Relaxed structures from a DFT study of an adlayer of CHC on Si-terminated PtSi(011) (axes b < a < c)

They can include metastable forms and reference structures, such as a clean host or a free molecule. Learned potentials proposed many of the starting structures, and made any amorphous part.

A slab (C2HPt48Si48), relaxed in rev-vdW-DF2 with the first 48 atoms held:
99
Lattice="13.2958 0 0 -5.9615 11.8844 0 0 0 27.5" pbc="T T F"
Si 6.135 1.099 6
Si 12.101 1.52 6
Si 1.321 4.07 6
Si 7.286 4.491 6
Si -3.494 7.041 6
Si 2.472 7.462 6
Si 4.988 10.012 6
Si -2.342 10.433 6
Pt 3.877 0.831 6.859
Pt 8.06 2.352 6.859
Pt -0.938 3.802 6.859
Pt 3.245 5.323 6.859
Pt 7.544 6.773 6.859
Pt -1.569 8.294 6.859
Pt 2.729 9.744 6.859
Pt 6.912 11.265 6.859
Pt 10.164 0.376 7.21
Pt 1.167 1.826 7.21
Pt 5.35 3.347 7.21
Pt 9.648 4.797 7.21
Pt 0.535 6.318 7.21
Pt 4.834 7.768 7.21
Pt -4.279 9.289 7.21
Pt 0.019 10.739 7.21
Si 7.906 0.108 8.069
Si 10.422 2.658 8.069
Si 3.091 3.079 8.069
Si 5.607 5.629 8.069
Si -1.723 6.051 8.069
Si 0.793 8.601 8.069
Si 6.758 9.022 8.069
Si -4.021 11.572 8.069
Si 4.608 0.151 9.099
Si 7.124 2.701 9.099
Si -0.206 3.122 9.099
Si 2.31 5.672 9.099
Si 8.275 6.093 9.099
Si -2.505 8.643 9.099
Si 3.461 9.065 9.099
Si 5.977 11.615 9.099
Pt 0.567 0.984 9.958
Pt 4.866 2.433 9.958
Pt 9.049 3.955 9.958
Pt 0.051 5.405 9.958
Pt 4.234 6.926 9.958
Pt 8.533 8.376 9.958
Pt -0.58 9.897 9.958
Pt 3.719 11.347 9.958
Pt 6.955 0.471 10.268
Pt 11.176 1.968 10.265
Pt 2.139 3.444 10.265
Pt 6.36 4.937 10.262
Pt -2.673 6.412 10.26
Pt 1.549 7.911 10.265
Pt 5.796 9.39 10.271
Pt -3.266 10.884 10.265
Si 2.847 1.303 11.122
Si 8.947 1.636 11.119
Si -1.968 4.271 11.119
Si 4.128 4.611 11.122
Si 6.505 7.241 11.093
Si -0.682 7.58 11.122
Si 1.702 10.211 11.121
Si 7.79 10.567 11.11
Si -0.423 1.232 12.286
Si 5.54 1.635 12.29
Si 8.059 4.182 12.281
Si 0.725 4.618 12.291
Si 3.249 7.159 12.295
Si 9.218 7.576 12.29
Si -1.575 10.136 12.285
Si 4.408 10.542 12.285
Pt 10.548 0.969 13.041
Pt 5.733 3.943 13.035
Pt 0.919 6.928 13.046
Pt -3.914 9.889 13.033
Pt 0.411 11.334 13.046
Pt 1.554 2.434 13.052
Pt 10.029 5.396 13.052
Pt 5.227 8.353 13.101
Pt 3.581 0.418 13.197
Pt 7.846 1.892 13.201
Pt -1.235 3.397 13.197
Pt 3.029 4.866 13.206
Pt 7.243 6.366 13.165
Pt -1.784 7.843 13.206
Pt 2.455 9.338 13.198
Pt 6.703 10.833 13.213
Si 7.486 8.675 14.1
Si 1.301 0.176 14.153
Si 3.825 2.712 14.171
Si 9.784 3.131 14.161
Si -0.993 5.687 14.166
Si 4.969 6.099 14.152
Si 0.165 9.085 14.156
Si 2.685 11.626 14.167
C 7.829 8.421 15.858
C 8.054 8.241 17.042
H 8.251 8.084 18.083

A slab (C2HPt48Si48), relaxed in rev-vdW-DF2 with the first 48 atoms held:
99
Lattice="13.2958 0 0 -5.9615 11.8844 0 0 0 27.5" pbc="T T F"
Si 6.135 1.099 6
Si 12.101 1.52 6
Si 1.321 4.07 6
Si 7.286 4.491 6
Si -3.494 7.041 6
Si 2.472 7.462 6
Si 4.988 10.012 6
Si -2.342 10.433 6
Pt 3.877 0.831 6.859
Pt 8.06 2.352 6.859
Pt -0.938 3.802 6.859
Pt 3.245 5.323 6.859
Pt 7.544 6.773 6.859
Pt -1.569 8.294 6.859
Pt 2.729 9.744 6.859
Pt 6.912 11.265 6.859
Pt 10.164 0.376 7.21
Pt 1.167 1.826 7.21
Pt 5.35 3.347 7.21
Pt 9.648 4.797 7.21
Pt 0.535 6.318 7.21
Pt 4.834 7.768 7.21
Pt -4.279 9.289 7.21
Pt 0.019 10.739 7.21
Si 7.906 0.108 8.069
Si 10.422 2.658 8.069
Si 3.091 3.079 8.069
Si 5.607 5.629 8.069
Si -1.723 6.051 8.069
Si 0.793 8.601 8.069
Si 6.758 9.022 8.069
Si -4.021 11.572 8.069
Si 4.608 0.151 9.099
Si 7.124 2.701 9.099
Si -0.206 3.122 9.099
Si 2.31 5.672 9.099
Si 8.275 6.093 9.099
Si -2.505 8.643 9.099
Si 3.461 9.065 9.099
Si 5.977 11.615 9.099
Pt 0.567 0.984 9.958
Pt 4.866 2.433 9.958
Pt 9.049 3.955 9.958
Pt 0.051 5.405 9.958
Pt 4.234 6.926 9.958
Pt 8.533 8.376 9.958
Pt -0.58 9.897 9.958
Pt 3.719 11.347 9.958
Pt 6.935 0.468 10.271
Pt 11.173 1.959 10.272
Pt 2.138 3.443 10.26
Pt 6.36 4.941 10.269
Pt -2.68 6.414 10.255
Pt 1.535 7.904 10.252
Pt 5.812 9.387 10.262
Pt -3.261 10.877 10.257
Si 2.846 1.298 11.106
Si 8.935 1.663 11.103
Si -1.967 4.275 11.13
Si 4.127 4.611 11.112
Si 6.515 7.242 11.121
Si -0.703 7.598 11.13
Si 1.723 10.199 11.114
Si 7.805 10.552 11.12
Si -0.429 1.215 12.287
Si 5.541 1.652 12.27
Si 8.069 4.233 12.272
Si 0.705 4.601 12.29
Si 3.233 7.172 12.264
Si 9.196 7.591 12.284
Si -1.555 10.126 12.328
Si 4.41 10.544 12.278
Pt 1.549 2.425 13.032
Pt 5.725 3.954 13.04
Pt 10.049 5.423 13.042
Pt 0.898 6.912 13.029
Pt 5.236 8.35 13.039
Pt -3.908 9.896 13.038
Pt 0.415 11.364 12.99
Pt 10.547 0.959 13.098
Pt 3.574 0.431 13.177
Pt 7.863 1.988 13.205
Pt -1.237 3.366 13.201
Pt 3.019 4.88 13.184
Pt 7.255 6.364 13.203
Pt -1.787 7.879 13.221
Pt 2.502 9.315 13.194
Pt 6.699 10.809 13.205
Si 4.958 6.109 14.14
Si 2.665 11.741 14.059
Si 1.307 0.173 14.163
Si 3.819 2.717 14.152
Si 9.793 3.187 14.169
Si -1.001 5.661 14.174
Si 7.49 8.652 14.169
C 0.931 10.038 14.62
Si -0.019 8.429 14.766
C 2.104 10.462 15.275
H 2.51 10.041 16.199

A slab (C8H4Pt48Si48), relaxed in rev-vdW-DF2 with the first 48 atoms held:
108
Lattice="13.2958 0 0 -5.9615 11.8844 0 0 0 27.5" pbc="T T F"
Si 6.135 1.099 6
Si 12.101 1.52 6
Si 1.321 4.07 6
Si 7.286 4.491 6
Si -3.494 7.041 6
Si 2.472 7.462 6
Si 4.988 10.012 6
Si -2.342 10.433 6
Pt 3.877 0.831 6.859
Pt 8.06 2.352 6.859
Pt -0.938 3.802 6.859
Pt 3.245 5.323 6.859
Pt 7.544 6.773 6.859
Pt -1.569 8.294 6.859
Pt 2.729 9.744 6.859
Pt 6.912 11.265 6.859
Pt 10.164 0.376 7.21
Pt 1.167 1.826 7.21
Pt 5.35 3.347 7.21
Pt 9.648 4.797 7.21
Pt 0.535 6.318 7.21
Pt 4.834 7.768 7.21
Pt -4.279 9.289 7.21
Pt 0.019 10.739 7.21
Si 7.906 0.108 8.069
Si 10.422 2.658 8.069
Si 3.091 3.079 8.069
Si 5.607 5.629 8.069
Si -1.723 6.051 8.069
Si 0.793 8.601 8.069
Si 6.758 9.022 8.069
Si -4.021 11.572 8.069
Si 4.608 0.151 9.099
Si 7.124 2.701 9.099
Si -0.206 3.122 9.099
Si 2.31 5.672 9.099
Si 8.275 6.093 9.099
Si -2.505 8.643 9.099
Si 3.461 9.065 9.099
Si 5.977 11.615 9.099
Pt 0.567 0.984 9.958
Pt 4.866 2.433 9.958
Pt 9.049 3.955 9.958
Pt 0.051 5.405 9.958
Pt 4.234 6.926 9.958
Pt 8.533 8.376 9.958
Pt -0.58 9.897 9.958
Pt 3.719 11.347 9.958
Pt 6.949 0.471 10.258
Pt 11.171 1.964 10.256
Pt 2.129 3.441 10.264
Pt 6.37 4.93 10.268
Pt -2.688 6.419 10.273
Pt 1.543 7.911 10.261
Pt 5.802 9.38 10.259
Pt -3.263 10.871 10.268
Si 2.86 1.296 11.074
Si 8.937 1.639 11.124
Si -1.983 4.27 11.097
Si 4.124 4.621 11.077
Si 6.53 7.237 11.112
Si -0.694 7.593 11.113
Si 1.691 10.216 11.123
Si 7.798 10.543 11.089
Si -0.435 1.212 12.294
Si 5.53 1.651 12.304
Si 8.045 4.193 12.292
Si 0.718 4.598 12.282
Si 3.222 7.16 12.292
Si 9.204 7.584 12.292
Si -1.585 10.136 12.28
Si 4.364 10.555 12.279
Pt 10.538 0.976 13.035
Pt 0.89 6.912 13.031
Pt 5.207 8.353 13.018
Pt 0.392 11.349 13.047
Pt 1.546 2.402 13.059
Pt 5.703 3.955 13.063
Pt 10.023 5.388 13.094
Pt -3.919 9.886 13.093
Pt 3.572 0.428 13.161
Pt 7.832 1.904 13.211
Pt -1.245 3.397 13.174
Pt 3.022 4.865 13.164
Pt 7.262 6.376 13.215
Pt -1.798 7.867 13.213
Pt 2.42 9.33 13.202
Pt 6.683 10.791 13.158
Si 1.307 0.161 14.105
Si 3.8 2.726 14.113
Si -1.008 5.71 14.1
Si 4.982 6.109 14.102
Si 7.483 8.65 14.141
Si 9.772 3.134 14.155
Si 0.141 9.085 14.159
Si 2.658 11.629 14.171
C 0.896 0.328 15.86
C 4.143 2.46 15.869
C -0.662 5.45 15.858
C 4.589 6.339 15.854
C 0.613 0.438 17.04
C -0.423 5.255 17.037
C 4.301 6.479 17.03
C 4.371 2.271 17.051
H 0.362 0.533 18.077
H 4.578 2.103 18.088
H -0.212 5.085 18.073
H 4.051 6.607 18.063

A slab (C8H4Pt48Si48), relaxed in rev-vdW-DF2 with the first 48 atoms held:
108
Lattice="13.2958 0 0 -5.9615 11.8844 0 0 0 27.5" pbc="T T F"
Si 6.135 1.099 6
Si 12.101 1.52 6
Si 1.321 4.07 6
Si 7.286 4.491 6
Si -3.494 7.041 6
Si 2.472 7.462 6
Si 4.988 10.012 6
Si -2.342 10.433 6
Pt 3.877 0.831 6.859
Pt 8.06 2.352 6.859
Pt -0.938 3.802 6.859
Pt 3.245 5.323 6.859
Pt 7.544 6.773 6.859
Pt -1.569 8.294 6.859
Pt 2.729 9.744 6.859
Pt 6.912 11.265 6.859
Pt 10.164 0.376 7.21
Pt 1.167 1.826 7.21
Pt 5.35 3.347 7.21
Pt 9.648 4.797 7.21
Pt 0.535 6.318 7.21
Pt 4.834 7.768 7.21
Pt -4.279 9.289 7.21
Pt 0.019 10.739 7.21
Si 7.906 0.108 8.069
Si 10.422 2.658 8.069
Si 3.091 3.079 8.069
Si 5.607 5.629 8.069
Si -1.723 6.051 8.069
Si 0.793 8.601 8.069
Si 6.758 9.022 8.069
Si -4.021 11.572 8.069
Si 4.608 0.151 9.099
Si 7.124 2.701 9.099
Si -0.206 3.122 9.099
Si 2.31 5.672 9.099
Si 8.275 6.093 9.099
Si -2.505 8.643 9.099
Si 3.461 9.065 9.099
Si 5.977 11.615 9.099
Pt 0.567 0.984 9.958
Pt 4.866 2.433 9.958
Pt 9.049 3.955 9.958
Pt 0.051 5.405 9.958
Pt 4.234 6.926 9.958
Pt 8.533 8.376 9.958
Pt -0.58 9.897 9.958
Pt 3.719 11.347 9.958
Pt 6.943 0.472 10.265
Pt 11.177 1.961 10.257
Pt 2.13 3.446 10.267
Pt 6.364 4.938 10.265
Pt -2.683 6.413 10.271
Pt 1.554 7.899 10.266
Pt 5.806 9.38 10.259
Pt -3.268 10.876 10.255
Si 2.837 1.295 11.097
Si 8.939 1.649 11.111
Si -1.973 4.264 11.094
Si 4.126 4.619 11.114
Si 6.513 7.241 11.123
Si -0.689 7.59 11.073
Si 1.712 10.21 11.074
Si 7.798 10.546 11.121
Si -0.402 1.195 12.287
Si 5.558 1.621 12.288
Si 8.073 4.183 12.292
Si 0.746 4.591 12.302
Si 3.239 7.156 12.277
Si 9.203 7.563 12.284
Si -1.563 10.116 12.294
Si 4.394 10.543 12.295
Pt 10.544 0.965 13.023
Pt 5.728 3.933 13.027
Pt 5.219 8.363 13.046
Pt -3.889 9.875 13.028
Pt 1.567 2.404 13.101
Pt 10.049 5.374 13.095
Pt 0.895 6.904 13.051
Pt 0.411 11.313 13.068
Pt 3.589 0.416 13.169
Pt 7.853 1.9 13.216
Pt -1.221 3.374 13.157
Pt 3.039 4.885 13.223
Pt 7.26 6.346 13.195
Pt -1.781 7.827 13.162
Pt 2.427 9.331 13.156
Pt 6.698 10.795 13.21
Si 3.828 2.725 14.1
Si 9.794 3.126 14.134
Si -0.987 5.686 14.107
Si 4.977 6.11 14.15
Si 0.172 9.059 14.116
Si 2.667 11.632 14.103
Si 1.311 0.139 14.151
Si 7.491 8.641 14.175
C 4.179 2.468 15.858
C -0.659 5.399 15.864
C -0.218 9.254 15.871
C 3.035 11.395 15.859
C 4.428 2.275 17.035
C -0.43 5.201 17.044
C 3.278 11.209 17.039
C -0.485 9.375 17.054
H 4.653 2.107 18.068
H -0.224 5.027 18.081
H -0.723 9.48 18.093
H 3.495 11.045 18.075

A slab (C8H4Pt48Si48), relaxed in rev-vdW-DF2 with the first 48 atoms held:
108
Lattice="13.2958 0 0 -5.9615 11.8844 0 0 0 27.5" pbc="T T F"
Si 6.135 1.099 6
Si 12.101 1.52 6
Si 1.321 4.07 6
Si 7.286 4.491 6
Si -3.494 7.041 6
Si 2.472 7.462 6
Si 4.988 10.012 6
Si -2.342 10.433 6
Pt 3.877 0.831 6.859
Pt 8.06 2.352 6.859
Pt -0.938 3.802 6.859
Pt 3.245 5.323 6.859
Pt 7.544 6.773 6.859
Pt -1.569 8.294 6.859
Pt 2.729 9.744 6.859
Pt 6.912 11.265 6.859
Pt 10.164 0.376 7.21
Pt 1.167 1.826 7.21
Pt 5.35 3.347 7.21
Pt 9.648 4.797 7.21
Pt 0.535 6.318 7.21
Pt 4.834 7.768 7.21
Pt -4.279 9.289 7.21
Pt 0.019 10.739 7.21
Si 7.906 0.108 8.069
Si 10.422 2.658 8.069
Si 3.091 3.079 8.069
Si 5.607 5.629 8.069
Si -1.723 6.051 8.069
Si 0.793 8.601 8.069
Si 6.758 9.022 8.069
Si -4.021 11.572 8.069
Si 4.608 0.151 9.099
Si 7.124 2.701 9.099
Si -0.206 3.122 9.099
Si 2.31 5.672 9.099
Si 8.275 6.093 9.099
Si -2.505 8.643 9.099
Si 3.461 9.065 9.099
Si 5.977 11.615 9.099
Pt 0.567 0.984 9.958
Pt 4.866 2.433 9.958
Pt 9.049 3.955 9.958
Pt 0.051 5.405 9.958
Pt 4.234 6.926 9.958
Pt 8.533 8.376 9.958
Pt -0.58 9.897 9.958
Pt 3.719 11.347 9.958
Pt 6.946 0.469 10.262
Pt 11.184 1.959 10.268
Pt 2.13 3.442 10.267
Pt 6.364 4.938 10.26
Pt -2.686 6.415 10.269
Pt 1.547 7.902 10.256
Pt 5.806 9.383 10.259
Pt -3.268 10.876 10.262
Si 2.835 1.294 11.095
Si 8.939 1.649 11.076
Si -1.952 4.267 11.079
Si 4.126 4.617 11.108
Si 6.514 7.241 11.125
Si -0.69 7.589 11.107
Si 1.692 10.207 11.091
Si 7.796 10.548 11.125
Si -0.422 1.2 12.288
Si 5.545 1.62 12.283
Si 8.061 4.188 12.302
Si 0.74 4.581 12.293
Si 3.257 7.153 12.277
Si 9.214 7.564 12.287
Si -1.552 10.113 12.286
Si 4.397 10.551 12.304
Pt 5.723 3.936 13.032
Pt 0.915 6.894 13.014
Pt -3.884 9.871 13.024
Pt 10.523 0.975 13.055
Pt 1.559 2.397 13.098
Pt 10.052 5.367 13.058
Pt 5.222 8.37 13.053
Pt 0.407 11.319 13.098
Pt 3.589 0.411 13.164
Pt 7.844 1.894 13.165
Pt -1.22 3.386 13.161
Pt 3.035 4.877 13.212
Pt 7.255 6.355 13.202
Pt -1.778 7.833 13.211
Pt 2.422 9.322 13.159
Pt 6.698 10.802 13.215
Si 1.31 0.144 14.15
Si 3.822 2.722 14.099
Si 9.808 3.127 14.113
Si -0.989 5.686 14.106
Si 0.153 9.056 14.142
Si 2.669 11.634 14.102
Si 4.974 6.102 14.154
Si 7.499 8.649 14.173
C 4.169 2.473 15.859
C 9.391 3.323 15.862
C -0.63 5.455 15.865
C 2.987 11.35 15.862
C 4.42 2.284 17.036
C 9.096 3.45 17.038
C -0.395 5.27 17.046
C 3.199 11.155 17.046
H 4.642 2.115 18.07
H 8.837 3.566 18.071
H -0.187 5.107 18.084
H 3.391 10.982 18.085

A slab (C8H4Pt48Si48), relaxed in rev-vdW-DF2 with the first 48 atoms held:
108
Lattice="13.2958 0 0 -5.9615 11.8844 0 0 0 27.5" pbc="T T F"
Si 6.135 1.099 6
Si 12.101 1.52 6
Si 1.321 4.07 6
Si 7.286 4.491 6
Si -3.494 7.041 6
Si 2.472 7.462 6
Si 4.988 10.012 6
Si -2.342 10.433 6
Pt 3.877 0.831 6.859
Pt 8.06 2.352 6.859
Pt -0.938 3.802 6.859
Pt 3.245 5.323 6.859
Pt 7.544 6.773 6.859
Pt -1.569 8.294 6.859
Pt 2.729 9.744 6.859
Pt 6.912 11.265 6.859
Pt 10.164 0.376 7.21
Pt 1.167 1.826 7.21
Pt 5.35 3.347 7.21
Pt 9.648 4.797 7.21
Pt 0.535 6.318 7.21
Pt 4.834 7.768 7.21
Pt -4.279 9.289 7.21
Pt 0.019 10.739 7.21
Si 7.906 0.108 8.069
Si 10.422 2.658 8.069
Si 3.091 3.079 8.069
Si 5.607 5.629 8.069
Si -1.723 6.051 8.069
Si 0.793 8.601 8.069
Si 6.758 9.022 8.069
Si -4.021 11.572 8.069
Si 4.608 0.151 9.099
Si 7.124 2.701 9.099
Si -0.206 3.122 9.099
Si 2.31 5.672 9.099
Si 8.275 6.093 9.099
Si -2.505 8.643 9.099
Si 3.461 9.065 9.099
Si 5.977 11.615 9.099
Pt 0.567 0.984 9.958
Pt 4.866 2.433 9.958
Pt 9.049 3.955 9.958
Pt 0.051 5.405 9.958
Pt 4.234 6.926 9.958
Pt 8.533 8.376 9.958
Pt -0.58 9.897 9.958
Pt 3.719 11.347 9.958
Pt 6.941 0.476 10.268
Pt 11.176 1.968 10.263
Pt 2.128 3.446 10.27
Pt 6.366 4.931 10.27
Pt -2.681 6.408 10.261
Pt 1.549 7.902 10.263
Pt 5.802 9.384 10.257
Pt -3.271 10.876 10.253
Si 2.836 1.296 11.099
Si 8.937 1.653 11.118
Si -1.969 4.269 11.122
Si 4.12 4.621 11.076
Si 6.521 7.243 11.109
Si -0.685 7.569 11.093
Si 1.709 10.212 11.073
Si 7.794 10.551 11.121
Si -0.423 1.213 12.295
Si 5.544 1.633 12.299
Si 8.03 4.197 12.286
Si 0.702 4.604 12.291
Si 3.211 7.158 12.284
Si 9.18 7.591 12.281
Si -1.575 10.126 12.292
Si 4.386 10.556 12.291
Pt 10.528 0.978 13.036
Pt 10.01 5.402 13.025
Pt 5.198 8.358 13.033
Pt -3.899 9.89 13.039
Pt 1.552 2.413 13.089
Pt 5.69 3.946 13.052
Pt 0.887 6.909 13.093
Pt 0.407 11.319 13.064
Pt 3.578 0.42 13.17
Pt 7.837 1.918 13.218
Pt -1.239 3.38 13.2
Pt 3.016 4.878 13.163
Pt 7.239 6.371 13.204
Pt -1.797 7.825 13.164
Pt 2.425 9.341 13.161
Pt 6.686 10.799 13.204
Si 3.807 2.732 14.108
Si 4.969 6.112 14.105
Si 0.161 9.07 14.106
Si 2.659 11.645 14.103
Si 1.296 0.159 14.151
Si 9.774 3.15 14.155
Si -1.013 5.671 14.155
Si 7.471 8.648 14.163
C 4.144 2.442 15.863
C 4.602 6.324 15.865
C -0.236 9.244 15.864
C 3.026 11.392 15.857
C 4.385 2.24 17.04
C 4.329 6.453 17.045
C -0.509 9.365 17.045
C 3.274 11.195 17.034
H 4.602 2.065 18.075
H 4.087 6.564 18.083
H -0.753 9.471 18.082
H 3.498 11.025 18.067

A slab (C16H8Pt48Si48), relaxed in rev-vdW-DF2 with the first 48 atoms held:
120
Lattice="13.2958 0 0 -5.9615 11.8844 0 0 0 27.5" pbc="T T F"
Si 6.135 1.099 6
Si 12.101 1.52 6
Si 1.321 4.07 6
Si 7.286 4.491 6
Si -3.494 7.041 6
Si 2.472 7.462 6
Si 4.988 10.012 6
Si -2.342 10.433 6
Pt 3.877 0.831 6.859
Pt 8.06 2.352 6.859
Pt -0.938 3.802 6.859
Pt 3.245 5.323 6.859
Pt 7.544 6.773 6.859
Pt -1.569 8.294 6.859
Pt 2.729 9.744 6.859
Pt 6.912 11.265 6.859
Pt 10.164 0.376 7.21
Pt 1.167 1.826 7.21
Pt 5.35 3.347 7.21
Pt 9.648 4.797 7.21
Pt 0.535 6.318 7.21
Pt 4.834 7.768 7.21
Pt -4.279 9.289 7.21
Pt 0.019 10.739 7.21
Si 7.906 0.108 8.069
Si 10.422 2.658 8.069
Si 3.091 3.079 8.069
Si 5.607 5.629 8.069
Si -1.723 6.051 8.069
Si 0.793 8.601 8.069
Si 6.758 9.022 8.069
Si -4.021 11.572 8.069
Si 4.608 0.151 9.099
Si 7.124 2.701 9.099
Si -0.206 3.122 9.099
Si 2.31 5.672 9.099
Si 8.275 6.093 9.099
Si -2.505 8.643 9.099
Si 3.461 9.065 9.099
Si 5.977 11.615 9.099
Pt 0.567 0.984 9.958
Pt 4.866 2.433 9.958
Pt 9.049 3.955 9.958
Pt 0.051 5.405 9.958
Pt 4.234 6.926 9.958
Pt 8.533 8.376 9.958
Pt -0.58 9.897 9.958
Pt 3.719 11.347 9.958
Pt 6.937 0.469 10.263
Pt 11.178 1.954 10.263
Pt 2.123 3.44 10.263
Pt 6.364 4.925 10.263
Pt -2.692 6.411 10.263
Pt 1.55 7.896 10.263
Pt 5.79 9.382 10.263
Pt -3.265 10.868 10.263
Si 2.852 1.295 11.079
Si 8.934 1.644 11.078
Si -1.962 4.266 11.079
Si 4.119 4.615 11.078
Si 6.519 7.237 11.079
Si -0.695 7.586 11.079
Si 1.705 10.208 11.078
Si 7.786 10.557 11.078
Si -0.443 1.202 12.293
Si 5.514 1.628 12.293
Si 8.038 4.173 12.293
Si 0.699 4.599 12.293
Si 3.224 7.144 12.293
Si 9.181 7.57 12.293
Si -1.591 10.115 12.293
Si 4.367 10.542 12.293
Pt 10.505 0.967 13.055
Pt 1.542 2.396 13.055
Pt 5.691 3.938 13.056
Pt 10.023 5.367 13.056
Pt 0.877 6.909 13.055
Pt 5.209 8.338 13.055
Pt -3.938 9.88 13.056
Pt 0.394 11.309 13.056
Pt 3.569 0.411 13.162
Pt 7.822 1.889 13.162
Pt -1.246 3.382 13.162
Pt 3.008 4.859 13.162
Pt 7.236 6.353 13.163
Pt -1.806 7.831 13.163
Pt 2.421 9.324 13.162
Pt 6.675 10.802 13.162
Si 1.299 0.154 14.107
Si 3.796 2.716 14.107
Si 9.781 3.125 14.108
Si -1.018 5.687 14.107
Si 4.966 6.096 14.107
Si 7.463 8.658 14.108
Si 0.152 9.067 14.108
Si 2.649 11.629 14.107
C 0.89 0.345 15.861
C 4.146 2.435 15.862
C 9.375 3.312 15.862
C -0.662 5.409 15.861
C 4.553 6.287 15.86
C 7.813 8.379 15.862
C -0.252 9.255 15.862
C 3.003 11.35 15.861
C 0.585 0.472 17.034
C 4.391 2.219 17.035
C 9.076 3.435 17.037
C -0.408 5.196 17.033
C 4.242 6.415 17.031
C 8.06 8.163 17.035
C -0.551 9.38 17.037
C 3.254 11.137 17.034
H 0.31 0.587 18.062
H 4.612 2.025 18.065
H 8.808 3.545 18.068
H -0.18 5.005 18.062
H 3.964 6.53 18.058
H 8.282 7.969 18.065
H -0.818 9.491 18.068
H 3.48 10.947 18.063

A slab (C16H8Pt48Si48), relaxed in rev-vdW-DF2 with the first 48 atoms held:
120
Lattice="13.2958 0 0 -5.9615 11.8844 0 0 0 27.5" pbc="T T F"
Si 6.135 1.099 6
Si 12.101 1.52 6
Si 1.321 4.07 6
Si 7.286 4.491 6
Si -3.494 7.041 6
Si 2.472 7.462 6
Si 4.988 10.012 6
Si -2.342 10.433 6
Pt 3.877 0.831 6.859
Pt 8.06 2.352 6.859
Pt -0.938 3.802 6.859
Pt 3.245 5.323 6.859
Pt 7.544 6.773 6.859
Pt -1.569 8.294 6.859
Pt 2.729 9.744 6.859
Pt 6.912 11.265 6.859
Pt 10.164 0.376 7.21
Pt 1.167 1.826 7.21
Pt 5.35 3.347 7.21
Pt 9.648 4.797 7.21
Pt 0.535 6.318 7.21
Pt 4.834 7.768 7.21
Pt -4.279 9.289 7.21
Pt 0.019 10.739 7.21
Si 7.906 0.108 8.069
Si 10.422 2.658 8.069
Si 3.091 3.079 8.069
Si 5.607 5.629 8.069
Si -1.723 6.051 8.069
Si 0.793 8.601 8.069
Si 6.758 9.022 8.069
Si -4.021 11.572 8.069
Si 4.608 0.151 9.099
Si 7.124 2.701 9.099
Si -0.206 3.122 9.099
Si 2.31 5.672 9.099
Si 8.275 6.093 9.099
Si -2.505 8.643 9.099
Si 3.461 9.065 9.099
Si 5.977 11.615 9.099
Pt 0.567 0.984 9.958
Pt 4.866 2.433 9.958
Pt 9.049 3.955 9.958
Pt 0.051 5.405 9.958
Pt 4.234 6.926 9.958
Pt 8.533 8.376 9.958
Pt -0.58 9.897 9.958
Pt 3.719 11.347 9.958
Pt 6.937 0.469 10.263
Pt 11.178 1.954 10.263
Pt 2.123 3.44 10.263
Pt 6.364 4.926 10.263
Pt -2.692 6.411 10.263
Pt 1.55 7.897 10.263
Pt 5.79 9.383 10.263
Pt -3.265 10.868 10.263
Si 2.852 1.295 11.079
Si 8.934 1.644 11.079
Si -1.962 4.266 11.078
Si 4.12 4.615 11.079
Si 6.519 7.237 11.079
Si -0.695 7.586 11.079
Si 1.705 10.208 11.079
Si 7.787 10.557 11.079
Si -0.443 1.202 12.293
Si 5.514 1.628 12.293
Si 8.038 4.173 12.293
Si 0.7 4.599 12.292
Si 3.224 7.144 12.293
Si 9.182 7.571 12.293
Si -1.59 10.116 12.293
Si 4.367 10.541 12.293
Pt 10.505 0.967 13.055
Pt 1.542 2.396 13.055
Pt 5.691 3.938 13.056
Pt 10.024 5.367 13.056
Pt 0.877 6.909 13.055
Pt 5.209 8.338 13.056
Pt -3.938 9.88 13.056
Pt 0.395 11.309 13.056
Pt 3.569 0.411 13.162
Pt 7.823 1.889 13.163
Pt -1.246 3.382 13.162
Pt 3.008 4.86 13.163
Pt 7.236 6.353 13.163
Pt -1.806 7.831 13.163
Pt 2.422 9.325 13.162
Pt 6.676 10.802 13.162
Si 1.299 0.154 14.107
Si 3.796 2.716 14.107
Si 9.781 3.125 14.107
Si -1.018 5.687 14.107
Si 4.966 6.096 14.107
Si 7.464 8.658 14.107
Si 0.152 9.068 14.107
Si 2.649 11.629 14.107
C 0.886 0.346 15.86
C 4.153 2.433 15.86
C 9.373 3.318 15.861
C -0.657 5.402 15.859
C 4.556 6.288 15.861
C 7.82 8.376 15.86
C -0.26 9.256 15.861
C 3.004 11.347 15.861
C 0.575 0.473 17.031
C 4.406 2.213 17.031
C 9.073 3.447 17.035
C -0.395 5.179 17.027
C 4.25 6.416 17.033
C 8.072 8.159 17.032
C -0.567 9.379 17.033
C 3.252 11.129 17.033
H 0.296 0.588 18.058
H 4.634 2.016 18.059
H 8.804 3.563 18.065
H -0.159 4.979 18.052
H 3.975 6.532 18.061
H 8.298 7.965 18.061
H -0.843 9.489 18.062
H 3.475 10.934 18.062
